Relaxed structures from a DFT study of the (41-53) twin boundary in WC-type MoP

They can include metastable forms and reference structures, such as a clean host or a free molecule. Learned potentials proposed many of the starting structures, and made any amorphous part.

One form of the boundary (50 Mo and 50 P atoms), relaxed in r2SCAN:
100
Lattice="6.4437 0 0 0.7048 8.4491 0 0 0 27.1043" pbc="T T T"
Mo 3.285 1.348 0.255
P 3.281 3.78 0.508
Mo 0.865 3.408 0.78
P 0.835 5.843 1.049
Mo 4.874 5.456 1.292
P 4.839 7.91 1.567
Mo 2.422 7.54 1.838
P 1.687 1.532 2.117
Mo 5.728 1.16 2.38
P 5.715 3.586 2.652
Mo 3.286 3.205 2.9
P 3.267 5.634 3.101
Mo 0.872 5.25 3.429
P 0.815 7.703 3.677
Mo 4.861 7.318 3.913
P 4.119 1.331 4.238
Mo 1.7 0.917 4.479
P 1.728 3.353 4.845
Mo 5.786 2.997 5.072
Mo 3.357 5.013 5.445
P 5.733 5.413 5.354
P 3.225 7.449 5.729
Mo 0.782 7.124 6.031
P 6.47 1.02 6.424
Mo 4.126 0.617 6.519
P 4.592 3.635 7.155
P 2.283 5.898 7.38
Mo 4.683 6.414 7.565
Mo 0.498 4.434 7.936
P 0.817 2.065 8.22
Mo 3.164 2.288 8.574
P 3.883 8.362 8.76
Mo 5.597 0.289 9.01
P 6.293 6.303 9.329
Mo 2.273 6.652 9.637
P 2.298 4.223 9.783
Mo 4.706 4.656 10.089
P 4.756 2.191 10.36
Mo 0.703 2.579 10.613
P 0.757 0.145 10.878
Mo 3.171 0.498 11.158
P 3.9 6.503 11.442
Mo 6.304 6.914 11.681
P 6.294 4.466 11.936
Mo 2.274 4.842 12.198
P 2.312 2.408 12.465
Mo 4.714 2.775 12.747
P 4.754 0.344 13.013
Mo 0.72 0.724 13.262
P 1.452 6.73 13.545
Mo 3.864 7.101 13.807
P 3.868 4.669 14.061
Mo 6.283 5.041 14.333
P 6.313 2.606 14.602
Mo 2.275 2.993 14.844
P 2.309 0.539 15.119
Mo 4.726 0.909 15.39
P 5.461 6.918 15.669
Mo 1.421 7.289 15.932
P 1.433 4.863 16.204
Mo 3.862 5.244 16.452
P 3.881 2.815 16.653
Mo 6.276 3.2 16.981
P 6.334 0.746 17.229
Mo 2.288 1.131 17.465
P 3.029 7.118 17.791
Mo 5.448 7.532 18.031
P 5.42 5.096 18.397
Mo 1.363 5.452 18.624
P 1.416 3.036 18.906
Mo 3.792 3.436 18.997
P 3.923 1 19.281
Mo 6.366 1.325 19.583
P 0.679 7.429 19.976
Mo 3.022 7.832 20.071
P 2.557 4.814 20.707
P 4.865 2.551 20.932
Mo 2.466 2.035 21.118
Mo 6.65 4.015 21.489
P 6.331 6.384 21.773
Mo 3.984 6.161 22.126
P 3.266 0.087 22.312
Mo 1.552 8.16 22.562
P 0.856 2.146 22.881
Mo 4.875 1.797 23.189
P 4.851 4.226 23.336
Mo 2.443 3.793 23.641
P 2.393 6.258 23.912
Mo 6.446 5.87 24.165
P 6.391 8.304 24.431
Mo 3.977 7.951 24.711
P 3.248 1.946 24.994
Mo 0.845 1.535 25.233
P 0.855 3.983 25.488
Mo 4.875 3.607 25.75
P 4.837 6.041 26.017
Mo 2.434 5.674 26.299
P 2.394 8.105 26.565
Mo 6.428 7.725 26.814
P 5.697 1.719 27.097

One form of the boundary (46 Mo and 46 P atoms), relaxed in r2SCAN:
92
Lattice="6.4437 0 0 0.7048 8.4491 0 0 0 25.0148" pbc="T T T"
P 4.719 6.934 0.17
Mo 2.311 6.553 0.402
P 1.586 0.547 0.661
Mo 5.61 0.184 0.93
P 5.582 2.633 1.198
Mo 3.174 2.242 1.456
P 3.153 4.683 1.761
Mo 0.725 4.312 2.013
P 0.714 6.735 2.242
Mo 4.743 6.364 2.563
P 4.023 0.358 2.752
Mo 2.346 8.395 3.032
P 1.57 2.402 3.298
Mo 5.597 2.033 3.563
P 5.556 4.488 3.927
Mo 3.147 4.088 4.145
Mo 0.72 6.152 4.614
P 3.127 6.516 4.6
P 0.017 0.112 4.763
Mo 4.699 8.228 5.055
P 3.97 2.16 5.444
Mo 1.616 1.758 5.614
P 1.245 4.107 5.853
Mo 5.695 1.197 6.783
P 6.31 7.2 6.804
Mo 2.303 7.561 7.048
P 2.477 5.188 7.354
Mo 4.779 5.548 7.694
P 4.825 3.173 7.873
Mo 0.803 3.509 8.218
P 0.946 1.068 8.434
Mo 3.281 1.476 8.704
P 3.969 7.499 8.888
Mo 6.404 7.865 9.214
P 6.432 5.428 9.477
Mo 2.41 5.805 9.729
P 2.44 3.343 10.005
Mo 4.859 3.755 10.268
P 4.877 1.314 10.533
Mo 0.834 1.669 10.822
P 1.567 7.688 11.057
Mo 3.968 8.082 11.309
P 4.003 5.646 11.587
Mo 6.411 6.011 11.862
P 6.444 3.581 12.131
Mo 2.413 3.946 12.388
P 2.429 1.515 12.677
Mo 4.837 1.896 12.91
P 5.562 7.902 13.169
Mo 1.538 8.265 13.437
P 1.566 5.816 13.705
Mo 3.974 6.207 13.963
P 3.995 3.767 14.268
Mo 6.423 4.137 14.52
P 6.434 1.714 14.75
Mo 2.406 2.085 15.07
P 3.126 8.091 15.259
Mo 4.803 0.054 15.54
P 5.579 6.047 15.805
Mo 1.551 6.416 16.07
P 1.592 3.961 16.435
Mo 4.001 4.361 16.652
P 4.021 1.933 17.107
Mo 6.429 2.297 17.122
P 7.132 8.337 17.27
Mo 2.45 0.221 17.562
P 3.178 6.289 17.952
Mo 5.533 6.691 18.122
P 5.903 4.342 18.36
P 0.839 1.249 19.311
Mo 1.453 7.252 19.29
Mo 4.845 0.888 19.556
P 4.672 3.261 19.861
Mo 2.369 2.901 20.202
P 2.324 5.276 20.38
Mo 6.345 4.94 20.726
P 6.202 7.381 20.941
Mo 3.868 6.973 21.211
P 3.179 0.95 21.395
Mo 0.744 0.584 21.721
P 0.716 3.021 21.985
Mo 4.739 2.644 22.236
P 4.708 5.106 22.512
Mo 2.29 4.694 22.775
P 2.272 7.135 23.04
Mo 6.314 6.78 23.329
P 5.581 0.761 23.565
Mo 3.18 0.367 23.816
P 3.146 2.803 24.094
Mo 0.738 2.438 24.37
P 0.705 4.868 24.639
Mo 4.735 4.503 24.895

One form of the boundary (96 Mo and 96 P atoms), relaxed in r2SCAN:
192
Lattice="7.1484 8.4491 0 -5.7389 8.4491 0 0 0 26.0232" pbc="T T T"
P -1.668 6.983 0.077
P 4.778 6.959 0.138
Mo -4.076 6.613 0.39
Mo 2.371 6.607 0.396
P -4.101 9.049 0.627
P 2.352 9.033 0.684
Mo 6.372 8.65 0.898
Mo -0.063 8.655 0.881
P -0.807 2.646 1.154
P -0.1 11.109 1.188
Mo -2.524 10.746 1.416
Mo 3.93 10.727 1.458
P 3.211 4.739 1.722
P 3.9 13.168 1.704
Mo 0.794 4.348 1.941
Mo 1.505 12.801 2.002
P 0.788 6.792 2.247
P 1.469 15.229 2.26
Mo -1.653 6.405 2.458
Mo 4.79 6.417 2.543
P -1.661 8.869 2.655
P 4.77 8.823 2.763
Mo -4.079 8.462 3.004
Mo 2.385 8.448 3.08
P 1.619 2.465 3.264
P 2.339 10.894 3.341
Mo -0.789 2.047 3.518
Mo -0.056 10.526 3.53
P -0.822 4.474 3.713
P -0.119 12.991 3.843
Mo 3.2 4.141 4.091
Mo 3.935 12.549 4.089
P -3.259 6.549 4.319
Mo 0.786 6.174 4.625
P 3.2 6.57 4.58
Mo 1.541 14.641 4.685
P 0.069 0.157 4.924
Mo -1.641 8.223 4.923
P 0.789 8.601 4.996
Mo 4.791 8.254 5.129
P -1.685 10.679 5.342
P 4.713 10.592 5.467
Mo -4.152 10.322 5.622
Mo 2.322 10.282 5.68
Mo -0.778 3.793 6.011
P 1.555 4.231 6.016
P -1.311 6.089 6.011
Mo -0.082 12.304 6.118
P 2.262 12.64 6.057
P 0.377 15.415 6.808
P -2.577 9.106 6.959
Mo -0.13 9.55 7.163
Mo 6.303 9.53 7.164
Mo 2.302 7.628 7.386
P 0.024 7.162 7.455
Mo -4.364 7.657 7.536
P 2.446 5.247 7.778
P 3.117 13.739 7.832
Mo -0.966 13.918 8.165
P -1.684 3.091 8.295
Mo -1.651 5.488 8.289
P -0.932 11.516 8.361
Mo 0.744 3.49 8.587
Mo 1.5 11.918 8.57
P 1.597 9.471 8.835
P 0.753 1.076 8.925
Mo -2.566 9.855 9.234
Mo 3.941 9.899 9.185
P 3.935 7.48 9.278
P -2.556 7.44 9.422
Mo -0.092 7.809 9.738
Mo 6.335 7.859 9.667
P 0.645 13.824 9.935
P -0.015 5.343 10.028
Mo 2.362 5.773 10.183
Mo 3.038 14.215 10.222
P 2.375 3.345 10.466
P 3.1 11.767 10.453
Mo -0.941 12.136 10.737
Mo -1.634 3.681 10.764
P -0.916 9.707 11.031
P 5.51 9.702 11.015
Mo 1.493 10.09 11.237
Mo 0.775 1.67 11.277
P 1.522 7.64 11.529
P -4.96 7.672 11.527
Mo -2.536 8.036 11.815
Mo 3.92 8.028 11.767
P 3.954 5.597 12.042
P -2.487 5.6 12.079
Mo 0.619 14.408 12.321
Mo -0.089 5.972 12.37
P -0.063 3.538 12.634
P 0.65 11.964 12.577
Mo 3.067 12.363 12.838
Mo 2.356 3.92 12.855
P -3.368 9.939 13.149
P 3.078 9.915 13.089
Mo -0.962 10.291 13.407
Mo 5.486 10.285 13.401
P 5.511 7.849 13.639
P -0.943 7.865 13.696
Mo -4.962 8.248 13.909
Mo 1.472 8.244 13.892
P 1.51 5.789 14.2
P 2.217 14.252 14.166
Mo 3.934 6.152 14.428
Mo -2.521 6.171 14.469
P -2.491 3.73 14.716
P -1.802 12.159 14.734
Mo -0.096 4.098 15.013
Mo 0.615 12.55 14.952
P -0.059 1.669 15.272
P 0.621 10.106 15.259
Mo 3.062 10.493 15.47
Mo -3.381 10.482 15.554
P 3.071 8.029 15.666
P -3.361 8.075 15.774
Mo 5.489 8.436 16.015
Mo -0.975 8.45 16.092
P -0.209 14.433 16.276
P -0.929 6.004 16.353
Mo 1.465 6.372 16.542
Mo 2.199 14.851 16.53
P 2.232 12.424 16.724
P 1.529 3.907 16.854
Mo -2.526 4.349 17.1
Mo -1.791 12.757 17.103
P 4.669 10.349 17.331
P -1.79 10.328 17.592
Mo 0.624 10.724 17.637
Mo -0.131 2.257 17.697
Mo 3.051 8.675 17.935
P 1.34 16.742 17.936
P 0.62 8.297 18.008
Mo -3.381 8.644 18.141
P 3.095 6.219 18.353
P -3.304 6.307 18.479
Mo 5.561 6.576 18.634
Mo -0.912 6.616 18.692
P 2.721 10.809 19.022
P -0.146 12.667 19.028
Mo 2.187 13.105 19.022
P -0.853 4.258 19.068
Mo 1.491 4.594 19.13
P 1.033 1.483 19.819
P 3.987 7.793 19.97
Mo 1.539 7.348 20.175
Mo -4.893 7.368 20.176
Mo -0.892 9.27 20.397
Mo 5.774 9.241 20.547
P 1.386 9.736 20.467
P -1.708 3.159 20.843
P -1.036 11.652 20.789
Mo 2.376 2.98 21.177
Mo 3.061 11.41 21.3
P 3.093 13.807 21.306
P 2.341 5.382 21.372
Mo -0.091 4.98 21.582
Mo 0.666 13.408 21.598
P -0.187 7.427 21.846
P 0.656 15.822 21.936
Mo -2.532 6.999 22.196
Mo 3.976 7.043 22.245
P -2.525 9.418 22.289
P 3.965 9.458 22.434
Mo -4.925 9.039 22.679
Mo 1.501 9.09 22.75
P 0.764 3.074 22.946
P 1.424 11.555 23.039
Mo -1.628 2.683 23.234
Mo -0.952 11.125 23.195
P -1.691 5.131 23.464
P -0.966 13.553 23.477
Mo 2.351 4.762 23.748
Mo 3.044 13.217 23.775
P -4.101 7.196 24.027
P 2.326 7.191 24.043
Mo -0.083 6.808 24.249
Mo 0.635 15.228 24.288
P 6.369 9.226 24.538
P -0.112 9.258 24.541
Mo -2.51 8.87 24.778
Mo 3.945 8.862 24.827
P -2.545 11.301 25.054
P 3.896 11.298 25.091
Mo 0.791 2.49 25.332
Mo 1.498 10.927 25.382
P 0.759 4.934 25.589
P 1.472 13.36 25.645
Mo -1.657 4.536 25.85
Mo -0.946 12.978 25.866

One form of the boundary (46 Mo and 46 P atoms), relaxed in r2SCAN:
92
Lattice="6.4437 0 0 0.7048 8.4491 0 0 0 25.0116" pbc="T T T"
Mo 6.724 7.496 0.178
P 6.011 1.496 0.455
Mo 3.594 1.078 0.674
P 3.54 3.51 0.918
Mo 1.148 3.173 1.292
P 1.089 5.579 1.515
Mo 5.182 5.154 1.711
P 5.125 7.649 2.111
Mo 2.715 7.249 2.186
P 1.98 1.225 2.597
Mo 5.979 0.95 2.805
Mo 3.655 2.853 3.218
P 6.013 3.294 3.408
P 3.506 5.29 3.443
Mo 0.993 5.273 3.981
P 1.467 7.736 4.17
Mo 3.596 0.007 4.34
P 5.195 6.196 4.674
P 2.767 1.999 5.476
Mo 2.903 4.337 5.514
Mo 5.215 2.34 5.669
P 5.98 8.445 6.086
Mo 1.22 0.291 6.364
P 1.956 6.327 6.468
Mo 4.389 6.696 6.91
P 4.572 4.229 7.174
Mo 0.465 4.691 7.377
P 0.418 2.266 7.566
Mo 2.851 2.588 7.925
P 2.874 0.18 8.191
Mo 5.283 0.563 8.445
P 6.031 6.542 8.698
Mo 1.999 6.952 8.953
P 2.018 4.512 9.224
Mo 4.43 4.871 9.528
P 4.452 2.441 9.772
Mo 0.424 2.822 10.011
P 0.447 0.382 10.293
Mo 2.852 0.765 10.556
P 3.578 6.778 10.816
Mo 6.007 7.13 11.087
P 6.031 4.692 11.385
Mo 1.996 5.08 11.607
P 2.01 2.636 11.877
Mo 4.431 3.014 12.155
P 4.468 0.572 12.358
Mo 0.425 0.953 12.684
P 1.137 6.953 12.961
Mo 3.555 7.371 13.18
P 3.609 4.939 13.424
Mo 6 5.276 13.797
P 6.059 2.87 14.021
Mo 1.967 3.295 14.216
P 2.024 0.8 14.617
Mo 4.433 1.2 14.692
P 5.169 7.224 15.103
Mo 1.17 7.499 15.311
Mo 3.494 5.596 15.724
P 3.642 3.159 15.949
P 1.135 5.155 15.913
Mo 6.155 3.176 16.487
P 5.681 0.713 16.676
Mo 3.552 8.442 16.846
P 1.954 2.253 17.18
Mo 4.245 4.112 18.02
P 4.381 6.45 17.982
Mo 1.934 6.109 18.175
P 1.168 0.004 18.592
Mo 5.928 8.158 18.869
P 5.193 2.122 18.973
Mo 2.759 1.753 19.416
P 2.577 4.22 19.68
Mo 6.684 3.759 19.883
P 6.731 6.183 20.072
Mo 4.297 5.861 20.431
P 4.274 8.269 20.697
Mo 1.866 7.886 20.951
P 1.117 1.907 21.204
Mo 5.149 1.497 21.459
P 5.131 3.937 21.73
Mo 2.719 3.578 22.033
P 2.696 6.008 22.277
Mo 6.725 5.627 22.516
P 6.701 8.067 22.799
Mo 4.297 7.685 23.061
P 3.571 1.671 23.322
Mo 1.141 1.319 23.593
P 1.117 3.757 23.891
Mo 5.152 3.369 24.113
P 5.138 5.813 24.382
Mo 2.718 5.435 24.661
P 2.68 7.877 24.864

One form of the boundary (46 Mo and 46 P atoms), relaxed in r2SCAN:
92
Lattice="6.4437 0 0 0.7048 8.4491 0 0 0 24.8424" pbc="T T T"
P 4.67 6.971 0.111
Mo 2.258 6.571 0.348
P 1.532 0.572 0.593
Mo 5.559 0.207 0.887
P 5.526 2.663 1.166
Mo 3.116 2.262 1.398
P 3.089 4.701 1.717
Mo 0.665 4.331 1.98
P 0.654 6.748 2.178
Mo 4.686 6.375 2.503
P 3.948 0.369 2.683
Mo 2.284 8.399 2.944
P 1.491 2.392 3.235
Mo 5.514 2.051 3.536
P 5.444 4.503 4.009
Mo 3.082 4.091 4.087
Mo 0.638 6.159 4.531
P 3.077 6.484 4.636
P 6.393 0.118 4.674
Mo 4.649 8.213 4.962
Mo 1.555 1.766 5.548
P 3.902 2.132 5.451
P 1.178 4.106 5.759
Mo 4.537 5.511 6.405
Mo 5.688 1.204 6.71
P 6.225 7.185 6.725
Mo 2.288 7.507 6.926
P 2.425 5.142 7.313
P 4.86 3.343 7.644
Mo 0.859 3.475 8.14
P 1.001 1.045 8.3
Mo 3.333 1.511 8.516
P 4.032 7.475 8.712
Mo 6.426 7.831 9.077
P 6.447 5.443 9.337
Mo 2.423 5.793 9.648
P 2.511 3.332 9.894
Mo 4.906 3.733 10.144
P 4.913 1.3 10.377
Mo 0.88 1.646 10.682
P 1.615 7.685 10.938
Mo 4.02 8.064 11.154
P 4.058 5.61 11.435
Mo 6.48 5.986 11.729
P 6.501 3.558 12.007
Mo 2.471 3.92 12.261
P 2.478 1.479 12.532
Mo 4.89 1.878 12.77
P 5.616 7.877 13.014
Mo 1.59 8.242 13.308
P 1.623 5.786 13.587
Mo 4.032 6.188 13.819
P 4.06 3.748 14.138
Mo 6.484 4.118 14.401
P 6.495 1.701 14.599
Mo 2.462 2.074 14.924
P 3.201 8.081 15.104
Mo 4.864 0.05 15.365
P 5.658 6.058 15.656
Mo 1.635 6.398 15.957
P 1.705 3.946 16.43
Mo 4.066 4.358 16.509
Mo 6.511 2.29 16.952
P 4.072 1.965 17.057
P 0.755 8.331 17.095
Mo 2.5 0.236 17.384
P 3.246 6.317 17.872
Mo 5.594 6.683 17.969
P 5.97 4.343 18.18
Mo 2.611 2.938 18.826
P 0.923 1.264 19.147
Mo 1.46 7.245 19.131
Mo 4.86 0.942 19.347
P 4.723 3.307 19.734
P 2.288 5.106 20.065
Mo 6.29 4.974 20.561
P 6.147 7.404 20.722
Mo 3.816 6.938 20.937
P 3.116 0.974 21.133
Mo 0.723 0.618 21.499
P 0.701 3.006 21.758
Mo 4.726 2.656 22.069
P 4.637 5.117 22.315
Mo 2.242 4.716 22.565
P 2.235 7.149 22.798
Mo 6.269 6.803 23.103
P 5.533 0.764 23.359
Mo 3.129 0.385 23.576
P 3.09 2.839 23.856
Mo 0.669 2.463 24.15
P 0.647 4.891 24.428
Mo 4.677 4.529 24.682

The cleaved cell (50 Mo and 50 P atoms, net moment 2.6 μB), relaxed in r2SCAN:
100
Lattice="6.4437 0 0 0.7048 8.4491 0 0 0 40.1043" pbc="T T F"
P 2.464 5.492 6.836
P 4.744 3.912 7.362
Mo 4.566 6.339 7.405
Mo 0.682 4.365 7.827
P 0.687 1.919 7.869
P 3.12 0.001 8.316
Mo 3.058 2.368 8.326
Mo 5.504 0.294 8.834
P 6.382 6.337 8.973
Mo 2.334 6.674 9.228
P 2.303 4.253 9.579
Mo 4.729 4.643 9.768
P 4.743 2.203 10.057
Mo 0.716 2.559 10.319
P 0.747 0.108 10.547
Mo 3.15 0.526 10.809
P 3.881 6.542 11.093
Mo 6.285 6.904 11.376
P 6.313 4.466 11.645
Mo 2.279 4.849 11.919
P 2.309 2.4 12.17
Mo 4.712 2.78 12.451
P 4.734 0.349 12.688
Mo 0.702 0.716 12.957
P 1.434 6.731 13.238
Mo 3.855 7.108 13.487
P 3.875 4.674 13.763
Mo 6.285 5.036 14.037
P 6.31 2.598 14.3
Mo 2.272 2.993 14.539
P 2.297 0.532 14.806
Mo 4.719 0.912 15.077
P 5.454 6.92 15.356
Mo 1.415 7.289 15.627
P 1.432 4.863 15.904
Mo 3.858 5.248 16.145
P 3.88 2.816 16.348
Mo 6.276 3.198 16.677
P 6.328 0.745 16.919
Mo 2.285 1.132 17.152
P 3.022 7.121 17.485
Mo 5.441 7.536 17.719
P 5.418 5.099 18.092
Mo 1.358 5.453 18.321
P 1.414 3.035 18.598
Mo 3.789 3.439 18.69
P 3.921 1.003 18.973
Mo 6.363 1.327 19.274
P 0.673 7.433 19.669
Mo 3.016 7.838 19.763
P 2.553 4.819 20.402
P 4.861 2.548 20.626
Mo 2.46 2.037 20.809
Mo 6.644 4.02 21.18
P 6.325 6.39 21.465
Mo 3.978 6.168 21.822
P 3.261 0.094 22.006
Mo 1.546 8.166 22.253
P 0.852 2.152 22.571
Mo 4.871 1.805 22.885
P 4.844 4.235 23.029
Mo 2.435 3.803 23.333
P 2.389 6.271 23.607
Mo 6.444 5.877 23.858
P 6.389 8.311 24.125
Mo 3.975 7.962 24.409
P 3.244 1.96 24.689
Mo 0.843 1.543 24.923
P 0.85 3.993 25.177
Mo 4.87 3.618 25.445
P 4.833 6.053 25.716
Mo 2.428 5.683 25.992
P 2.395 8.118 26.259
Mo 6.426 7.733 26.51
P 5.694 1.729 26.775
Mo 3.285 1.36 27.055
P 3.274 3.797 27.312
Mo 0.858 3.409 27.566
P 0.825 5.845 27.851
Mo 4.86 5.474 28.097
P 4.836 7.917 28.384
Mo 2.426 7.547 28.633
P 1.685 1.539 28.918
Mo 5.709 1.168 29.146
P 5.718 3.597 29.435
Mo 3.282 3.225 29.697
P 3.256 5.656 29.96
Mo 0.863 5.258 30.228
P 0.8 7.711 30.426
Mo 4.851 7.327 30.754
P 4.096 1.344 31.004
Mo 1.723 0.897 31.282
P 1.746 3.352 31.68
Mo 5.766 2.926 31.762
Mo 3.324 5.059 32.203
P 5.723 5.333 32.235
Mo 0.679 7.255 32.676
P 3.187 7.419 32.749
Mo 4.394 0.434 33.117
P 0.22 1.247 33.268
